Relaxed structures: I4/mcm KN3(100) on I-42d CuInSe2(103)

3 cells of KN3(100) on 2 of CuInSe2(103), with [010] along [010]; the film is strained by +0.8% and −4.5% in the plane and +1.5% along its normal. The learned potential PET-MAD placed the film on the substrate, for up to three pairs of terminations. DFT then relaxed up to 6 Å on each side of the interface, with the rest of the substrate held and the rest of the film rigid, and the same atoms of each slab alone.

The interface (28 Cu, 28 In, 36 K, 108 N and 56 Se atoms), relaxed in r2SCAN+rVV10:
256
Lattice="5.7861 0 0 0 20.8847 0 0 0 56" pbc="T T F"
Se 4.511 4.413 7.611
Se 1.618 14.855 7.611
Se 4.524 0.731 8.406
Se 1.631 11.174 8.406
Cu 2.993 5.796 8.475
Cu 0.1 16.239 8.475
Cu 3.322 2.751 8.821
Cu 0.429 13.194 8.821
In 0.45 9.316 9.55
In 3.343 19.758 9.55
Se 1.503 6.925 9.727
Se 4.396 17.367 9.727
In 5.68 4.821 9.848
In 2.787 15.263 9.848
Se 1.427 2.701 10.253
Se 4.32 13.143 10.253
Cu 5.545 0.83 10.559
Cu 2.652 11.273 10.559
Se 4.167 9.345 11.119
Se 1.274 19.787 11.119
Cu 2.996 7.281 11.61
Cu 0.103 17.723 11.61
Se 4.365 5.368 12.062
Se 1.472 15.81 12.062
In 2.863 3.25 12.347
In 5.756 13.693 12.347
Se 4.518 1.246 12.733
Se 1.625 11.688 12.733
In 0 9.687 13.169
In 2.893 20.129 13.169
Se 1.446 7.532 13.474
Se 4.34 17.974 13.474
Cu 0 5.668 13.973
Cu 2.893 16.11 13.973
Se 1.272 3.658 14.375
Se 4.165 14.1 14.375
Cu 0 1.649 14.777
Cu 2.893 12.091 14.777
Se 4.34 10.227 15.277
Se 1.446 20.669 15.277
In 2.893 8.072 15.582
In 0 18.514 15.582
Se 4.514 6.063 15.984
Se 1.621 16.505 15.984
In 2.893 4.053 16.386
In 0 14.495 16.386
Se 4.34 1.898 16.691
Se 1.446 12.341 16.691
Cu 2.893 0.034 17.19
Cu 0 10.477 17.19
Se 1.272 8.467 17.593
Se 4.165 18.909 17.593
Cu 0 6.458 17.995
Cu 2.893 16.9 17.995
Se 1.446 4.593 18.494
Se 4.34 15.036 18.494
In 0 2.439 18.799
In 2.893 12.881 18.799
Se 1.621 0.429 19.201
Se 4.514 10.872 19.201
In 2.893 8.862 19.603
In 0 19.305 19.603
Se 4.34 6.707 19.908
Se 1.446 17.15 19.908
Cu 2.893 4.843 20.408
Cu 0 15.286 20.408
Se 4.165 2.834 20.81
Se 1.272 13.276 20.81
Cu 2.893 0.824 21.212
Cu 0 11.267 21.212
Se 1.446 9.402 21.711
Se 4.34 19.845 21.711
In 0 7.248 22.016
In 2.893 17.69 22.016
Se 1.621 5.238 22.419
Se 4.514 15.681 22.419
In 0 3.229 22.821
In 2.893 13.671 22.821
Se 1.446 1.074 23.126
Se 4.34 11.517 23.126
Cu 2.893 9.652 23.625
Cu 0 20.095 23.625
Se 4.165 7.643 24.027
Se 1.272 18.085 24.027
Cu 0.002 16.082 24.421
Cu 2.902 5.63 24.451
Se 4.338 3.736 24.94
Se 1.419 14.204 24.921
In 2.861 1.589 25.252
In 5.739 12.064 25.261
Se 1.661 10.1 25.607
Se 4.52 20.491 25.632
In 0.012 8.167 26.038
In 2.88 18.499 26.056
Se 1.322 5.849 26.257
Se 4.251 16.271 26.273
Cu 5.761 3.922 26.895
Cu 2.805 14.432 26.884
Se 1.318 1.956 27.337
Se 4.082 12.432 27.265
Cu 2.913 10.33 27.714
Cu 5.717 20.819 27.701
In 3.301 6.3 27.796
Se 1.392 18.928 28.133
Se 4.433 8.539 28.22
In 0.019 16.75 28.251
Se 4.625 4.439 28.946
Se 1.609 14.822 28.94
In 3.326 2.193 29.018
In 0.186 12.618 29.048
Se 1.308 10.454 29.45
Se 4.54 0.156 29.732
N 4.484 16.973 30.051
N 4.698 16.507 31.126
K 2.47 18.731 31.151
N 2.805 2.769 31.277
N 5.434 13.177 31.259
N 5.193 6.714 31.465
N 3.714 9.792 31.624
N 3.767 2.848 31.963
K 1.519 8.254 32.089
N 4.565 13.176 32.053
K 0.999 0.912 32.219
K 1.125 4.721 32.209
N 4.296 6.514 32.183
K 1.725 15.093 32.243
N 4.846 16.088 32.199
N 5.648 19.136 32.266
N 4.544 9.864 32.436
K 1.663 11.516 32.425
N 4.709 2.928 32.642
N 4.713 19.718 32.666
N 3.382 6.312 32.913
N 3.744 13.217 32.881
N 3.768 20.304 33.075
N 5.39 9.94 33.266
N 2.057 2.974 34.331
N 2.394 16.918 34.264
N 0.767 13.497 34.378
N 0.603 6.335 34.454
N 2.375 9.891 34.562
N 0.649 20.745 34.697
N 1.563 16.924 35.098
N 1.309 3 35.24
K 4.209 4.715 35.21
K 4.427 15.163 35.179
K 4.193 1.301 35.25
N 1.424 6.409 35.29
K 4.414 8.153 35.273
K 4.471 11.64 35.335
N 1.558 13.472 35.251
K 4.432 18.707 35.347
N 1.547 9.907 35.394
N 1.497 20.532 35.471
N 0.738 16.922 35.937
N 0.559 3.023 36.145
N 2.246 6.484 36.128
N 2.347 13.447 36.12
N 0.716 9.925 36.225
N 2.347 20.322 36.261
N 3.567 2.984 37.504
N 5.185 6.464 37.503
N 3.567 9.946 37.504
N 5.185 13.426 37.503
N 3.567 16.907 37.504
N 5.185 20.387 37.503
K 1.484 1.243 38.363
N 4.376 2.984 38.363
K 1.482 4.724 38.363
N 4.376 6.465 38.363
K 1.484 8.204 38.363
N 4.376 9.945 38.363
K 1.482 11.686 38.363
N 4.376 13.426 38.363
K 1.484 15.166 38.363
N 4.376 16.907 38.363
K 1.482 18.647 38.363
N 4.376 20.388 38.363
N 5.186 2.983 39.223
N 3.566 6.464 39.223
N 5.186 9.945 39.223
N 3.566 13.426 39.223
N 5.186 16.906 39.223
N 3.566 20.388 39.223
N 2.292 2.983 40.577
N 0.673 6.465 40.578
N 2.292 9.945 40.577
N 0.673 13.427 40.578
N 2.292 16.907 40.577
N 0.673 20.388 40.578
K 4.375 1.243 41.437
N 1.483 2.984 41.437
K 4.377 4.723 41.437
N 1.483 6.464 41.438
K 4.375 8.205 41.437
N 1.483 9.945 41.437
K 4.377 11.685 41.437
N 1.483 13.426 41.438
K 4.375 15.166 41.437
N 1.483 16.907 41.437
K 4.377 18.646 41.437
N 1.483 20.388 41.438
N 0.673 2.984 42.297
N 2.293 6.464 42.297
N 0.673 9.945 42.297
N 2.293 13.425 42.297
N 0.673 16.907 42.297
N 2.293 20.387 42.297
N 3.567 2.989 43.651
N 5.186 6.468 43.653
N 3.567 9.951 43.651
N 5.186 13.429 43.653
N 3.567 16.912 43.651
N 5.186 20.391 43.653
K 1.486 1.24 44.545
N 4.37 2.982 44.506
K 1.478 4.721 44.547
N 4.382 6.461 44.506
K 1.486 8.202 44.545
N 4.37 9.943 44.506
K 1.478 11.683 44.547
N 4.382 13.423 44.506
K 1.486 15.164 44.545
N 4.37 16.905 44.506
K 1.478 18.644 44.547
N 4.382 20.385 44.506
N 5.172 2.973 45.363
N 3.576 6.455 45.361
N 5.172 9.934 45.363
N 3.576 13.416 45.361
N 5.172 16.896 45.363
N 3.576 20.378 45.361
N 2.303 2.979 46.813
N 0.663 6.465 46.806
N 2.303 9.94 46.813
N 0.663 13.426 46.806
N 2.303 16.902 46.813
N 0.663 20.388 46.806
K 4.37 1.233 47.527
K 4.38 4.716 47.521
K 4.37 8.194 47.527
K 4.38 11.678 47.521
K 4.37 15.156 47.527
K 4.38 18.64 47.521
N 1.419 2.975 47.598
N 1.543 6.455 47.596
N 1.419 9.937 47.598
N 1.543 13.417 47.596
N 1.419 16.898 47.598
N 1.543 20.378 47.596
N 0.546 2.972 48.372
N 2.411 6.447 48.375
N 0.546 9.934 48.372
N 2.411 13.409 48.375
N 0.546 16.895 48.372
N 2.411 20.37 48.375

The strained slab of I4/mcm KN3(100) alone (36 K and 108 N atoms), relaxed in r2SCAN+rVV10:
144
Lattice="5.7861 0 0 0 20.8847 0 0 0 30.24" pbc="T T F"
N 3.445 3.001 6.639
N 5.336 6.48 6.639
N 3.446 9.963 6.639
N 5.335 13.441 6.639
N 3.445 16.924 6.639
N 5.335 20.403 6.639
N 4.32 3.004 7.412
N 4.462 6.484 7.413
N 4.32 9.965 7.412
N 4.462 13.446 7.413
N 4.32 16.927 7.412
N 4.462 20.407 7.413
K 1.495 1.263 7.509
K 1.501 4.745 7.511
K 1.495 8.225 7.509
K 1.501 11.706 7.511
K 1.495 15.186 7.508
K 1.501 18.668 7.511
N 5.205 3.006 8.201
N 3.578 6.488 8.202
N 5.205 9.967 8.201
N 3.578 13.45 8.202
N 5.205 16.929 8.201
N 3.578 20.412 8.202
N 2.292 3.003 9.671
N 0.705 6.485 9.671
N 2.292 9.965 9.671
N 0.705 13.447 9.671
N 2.292 16.926 9.671
N 0.705 20.408 9.671
K 4.393 1.266 10.474
N 1.486 3.006 10.527
K 4.39 4.746 10.474
N 1.511 6.486 10.527
K 4.393 8.227 10.474
N 1.486 9.967 10.527
K 4.391 11.708 10.474
N 1.511 13.448 10.527
K 4.393 15.189 10.474
N 1.486 16.929 10.527
K 4.39 18.669 10.474
N 1.511 20.41 10.527
N 0.681 3.008 11.383
N 2.317 6.488 11.383
N 0.681 9.969 11.383
N 2.317 13.45 11.383
N 0.681 16.931 11.383
N 2.317 20.411 11.383
N 3.583 3.007 12.724
N 5.202 6.487 12.723
N 3.583 9.968 12.724
N 5.202 13.448 12.723
N 3.583 16.93 12.724
N 5.202 20.41 12.723
K 1.5 1.265 13.583
N 4.392 3.006 13.583
K 1.499 4.746 13.583
N 4.392 6.487 13.583
K 1.5 8.226 13.583
N 4.392 9.967 13.583
K 1.499 11.708 13.583
N 4.392 13.449 13.583
K 1.5 15.188 13.583
N 4.392 16.929 13.583
K 1.499 18.669 13.583
N 4.392 20.41 13.583
N 5.202 3.005 14.443
N 3.582 6.487 14.443
N 5.202 9.967 14.443
N 3.582 13.448 14.443
N 5.202 16.928 14.443
N 3.582 20.41 14.443
N 2.309 3.006 15.797
N 0.69 6.487 15.798
N 2.309 9.967 15.797
N 0.69 13.449 15.798
N 2.309 16.929 15.797
N 0.69 20.411 15.798
K 4.392 1.266 16.657
N 1.499 3.006 16.657
K 4.393 4.746 16.657
N 1.499 6.487 16.658
K 4.392 8.227 16.657
N 1.499 9.968 16.657
K 4.393 11.707 16.657
N 1.499 13.448 16.658
K 4.392 15.189 16.657
N 1.499 16.929 16.657
K 4.393 18.669 16.657
N 1.499 20.41 16.658
N 0.689 3.006 17.517
N 2.309 6.486 17.517
N 0.689 9.967 17.517
N 2.309 13.448 17.517
N 0.689 16.929 17.517
N 2.309 20.409 17.517
N 3.583 3.012 18.871
N 5.203 6.49 18.873
N 3.583 9.973 18.871
N 5.203 13.452 18.873
N 3.583 16.935 18.871
N 5.203 20.413 18.873
N 4.386 3.004 19.726
N 4.398 6.484 19.726
N 4.386 9.965 19.726
N 4.398 13.445 19.726
N 4.386 16.927 19.726
N 4.398 20.407 19.726
K 1.502 1.263 19.765
K 1.494 4.743 19.767
K 1.502 8.224 19.765
K 1.494 11.705 19.767
K 1.502 15.186 19.765
K 1.494 18.666 19.767
N 5.189 2.995 20.583
N 3.593 6.477 20.581
N 5.189 9.956 20.583
N 3.593 13.439 20.581
N 5.189 16.918 20.583
N 3.593 20.4 20.581
N 2.32 3.001 22.033
N 0.679 6.487 22.026
N 2.32 9.962 22.033
N 0.679 13.449 22.026
N 2.32 16.924 22.033
N 0.679 20.41 22.026
K 4.386 1.255 22.747
K 4.396 4.739 22.741
K 4.386 8.217 22.747
K 4.396 11.7 22.741
K 4.386 15.178 22.747
K 4.396 18.662 22.741
N 1.435 2.998 22.818
N 1.559 6.478 22.816
N 1.435 9.959 22.818
N 1.559 13.439 22.816
N 1.435 16.921 22.818
N 1.559 20.401 22.816
N 0.562 2.994 23.592
N 2.427 6.469 23.595
N 0.562 9.956 23.592
N 2.427 13.431 23.595
N 0.562 16.918 23.592
N 2.427 20.392 23.595

The interface (28 Cu, 28 In, 36 K, 108 N and 56 Se atoms), relaxed in r2SCAN+rVV10:
256
Lattice="5.7861 0 0 0 20.8847 0 0 0 56" pbc="T T F"
Se 1.65 6.345 7.567
Se 4.543 16.787 7.567
Se 1.608 2.144 8.39
Se 4.501 12.586 8.39
In 0.486 4.49 8.626
In 3.379 14.932 8.626
Se 4.296 8.426 9.294
Se 1.403 18.868 9.294
In 0.384 0.287 9.619
In 3.277 10.73 9.619
Cu 2.697 6.506 9.666
Cu 5.59 16.948 9.666
Se 4.181 4.542 10.184
Se 1.288 14.984 10.184
Cu 2.765 2.543 10.465
Cu 5.658 12.985 10.465
Se 4.184 0.664 11.175
Se 1.291 11.106 11.175
In 5.771 8.8 11.384
In 2.878 19.242 11.384
Se 1.637 6.852 11.83
Se 4.53 17.294 11.83
In 5.75 4.88 12.236
In 2.857 15.322 12.236
Se 1.446 2.746 12.51
Se 4.339 13.188 12.51
Cu 5.784 0.86 12.986
Cu 2.89 11.302 12.986
Se 4.165 9.291 13.43
Se 1.272 19.734 13.43
Cu 2.893 7.282 13.832
Cu 0 17.724 13.832
Se 4.34 5.418 14.331
Se 1.446 15.86 14.331
In 2.893 3.263 14.636
In 0 13.705 14.636
Se 4.514 1.254 15.038
Se 1.621 11.696 15.038
In 0 9.687 15.44
In 2.893 20.129 15.44
Se 1.446 7.532 15.745
Se 4.34 17.974 15.745
Cu 0 5.668 16.245
Cu 2.893 16.11 16.245
Se 1.272 3.658 16.647
Se 4.165 14.1 16.647
Cu 0 1.649 17.049
Cu 2.893 12.091 17.049
Se 4.34 10.227 17.548
Se 1.446 20.669 17.548
In 2.893 8.072 17.853
In 0 18.514 17.853
Se 4.514 6.063 18.256
Se 1.621 16.505 18.256
In 2.893 4.053 18.658
In 0 14.495 18.658
Se 4.34 1.898 18.963
Se 1.446 12.341 18.963
Cu 2.893 0.034 19.462
Cu 0 10.477 19.462
Se 1.272 8.467 19.864
Se 4.165 18.909 19.864
Cu 0 6.458 20.266
Cu 2.893 16.9 20.266
Se 1.446 4.593 20.766
Se 4.34 15.036 20.766
In 0 2.439 21.071
In 2.893 12.881 21.071
Se 1.621 0.429 21.473
Se 4.514 10.872 21.473
In 2.893 8.862 21.875
In 0 19.305 21.875
Se 4.34 6.707 22.18
Se 1.446 17.15 22.18
Cu 2.893 4.843 22.68
Cu 0 15.286 22.68
Se 4.165 2.834 23.082
Se 1.272 13.276 23.082
Cu 2.893 0.824 23.484
Cu 0 11.267 23.484
Se 1.446 9.402 23.983
Se 4.34 19.845 23.983
In 0 7.248 24.288
In 2.893 17.69 24.288
Se 1.61 5.241 24.715
Se 4.549 15.702 24.699
In 5.725 3.256 25.129
In 2.918 13.698 25.073
Se 1.386 1.087 25.336
Se 4.349 11.526 25.364
Cu 2.959 9.64 25.854
Cu 0.025 20.076 25.899
Se 4.118 7.581 26.303
Se 1.283 18.07 26.353
Cu 5.737 16.062 26.774
Cu 2.631 5.646 26.885
Se 4.218 3.779 27.195
Se 1.528 14.234 27.197
In 0.03 12.08 27.45
In 2.749 1.586 27.491
In 0.33 7.791 27.921
Se 1.659 10.042 27.86
Se 4.436 20.483 27.863
In 3.062 18.276 28.255
Cu 0.349 3.902 28.579
Cu 3.458 14.34 28.577
Se 4.607 16.369 28.838
Se 1.529 5.888 28.995
Cu 5.097 0.991 29.604
Se 1.382 2.036 29.595
Cu 2.711 11.106 29.596
Se 4.552 12.506 29.597
N 2.256 18.588 30.474
N 4.008 8.019 31.297
N 3.113 18.59 31.304
N 4.263 1.062 31.362
N 2.173 11.269 31.513
N 2.308 4.593 31.773
N 4.068 15.026 31.813
K 0.366 16.71 31.827
N 3.39 1.037 32.142
N 3.15 8.035 32.093
N 3.93 18.594 32.132
K 0.516 20.212 32.056
K 0.223 6.274 32.175
K 0.09 9.747 32.226
N 3.003 11.389 32.343
K 0.232 13.211 32.415
K 0.385 2.819 32.495
N 3.217 4.538 32.493
N 3.121 15.016 32.486
N 2.286 8.055 32.903
N 2.54 1.015 32.955
N 4.143 4.483 33.237
N 3.838 11.51 33.157
N 2.152 15.011 33.176
N 1.055 18.449 34.232
N 5.32 0.854 34.422
N 5.22 8.031 34.428
N 0.976 11.418 34.495
N 1.118 4.502 34.619
N 5.157 14.965 34.599
N 0.255 18.431 35.098
N 0.312 0.926 35.301
K 3.228 2.766 35.343
K 3.166 6.273 35.281
N 0.231 7.999 35.292
K 3.086 9.696 35.302
K 3.058 16.656 35.318
K 3.138 20.172 35.259
N 0.282 4.51 35.442
N 0.18 11.435 35.361
K 3.066 13.204 35.362
N 0.2 14.966 35.427
N 5.248 18.414 35.966
N 1.091 0.998 36.179
N 1.026 7.966 36.157
N 5.169 11.451 36.224
N 5.228 4.518 36.264
N 1.035 14.966 36.258
N 3.941 1.018 37.537
N 2.322 4.499 37.538
N 3.941 7.979 37.537
N 2.322 11.461 37.538
N 3.941 14.941 37.537
N 2.322 18.422 37.538
N 3.131 1.018 38.397
K 0.239 2.757 38.397
N 3.132 4.498 38.398
K 0.238 6.239 38.397
N 3.131 7.979 38.397
K 0.239 9.719 38.397
N 3.132 11.46 38.398
K 0.238 13.2 38.397
N 3.131 14.941 38.397
K 0.239 16.68 38.397
N 3.132 18.422 38.398
K 0.238 20.162 38.397
N 2.321 1.018 39.257
N 3.942 4.498 39.257
N 2.321 7.979 39.257
N 3.942 11.459 39.257
N 2.321 14.941 39.257
N 3.942 18.421 39.257
N 5.215 1.018 40.612
N 1.048 4.498 40.611
N 5.215 7.98 40.612
N 1.048 11.46 40.611
N 5.215 14.941 40.612
N 1.048 18.421 40.611
N 0.239 1.018 41.472
K 3.131 2.758 41.471
N 0.238 4.499 41.471
K 3.132 6.238 41.471
N 0.239 7.979 41.472
K 3.131 9.72 41.471
N 0.238 11.46 41.471
K 3.132 13.2 41.471
N 0.239 14.941 41.472
K 3.131 16.681 41.471
N 0.238 18.422 41.471
K 3.132 20.161 41.471
N 1.048 1.017 42.331
N 5.214 4.498 42.331
N 1.048 7.979 42.331
N 5.214 11.46 42.331
N 1.048 14.94 42.331
N 5.214 18.422 42.331
N 3.942 1.021 43.687
N 2.322 4.504 43.685
N 3.942 7.983 43.687
N 2.322 11.466 43.685
N 3.942 14.944 43.687
N 2.322 18.427 43.685
N 3.137 1.015 44.54
N 3.125 4.496 44.54
N 3.137 7.976 44.54
N 3.125 11.458 44.54
N 3.137 14.938 44.54
N 3.125 18.419 44.54
K 0.242 2.755 44.58
K 0.233 6.236 44.581
K 0.242 9.717 44.58
K 0.233 13.197 44.581
K 0.242 16.678 44.58
K 0.233 20.159 44.581
N 2.332 1.008 45.395
N 3.928 4.487 45.397
N 2.332 7.97 45.395
N 3.928 11.449 45.397
N 2.332 14.931 45.395
N 3.928 18.41 45.397
N 5.204 1.018 46.84
N 1.059 4.493 46.847
N 5.204 7.98 46.84
N 1.059 11.455 46.847
N 5.204 14.941 46.84
N 1.059 18.416 46.847
N 0.298 1.008 47.631
K 3.125 2.748 47.561
N 0.174 4.49 47.632
K 3.135 6.231 47.555
N 0.298 7.97 47.631
K 3.125 9.709 47.561
N 0.174 11.452 47.632
K 3.135 13.193 47.555
N 0.298 14.932 47.631
K 3.125 16.671 47.561
N 0.174 18.413 47.632
K 3.135 20.154 47.555
N 1.167 1 48.41
N 5.088 4.487 48.407
N 1.167 7.962 48.41
N 5.088 11.448 48.407
N 1.167 14.923 48.41
N 5.088 18.41 48.407
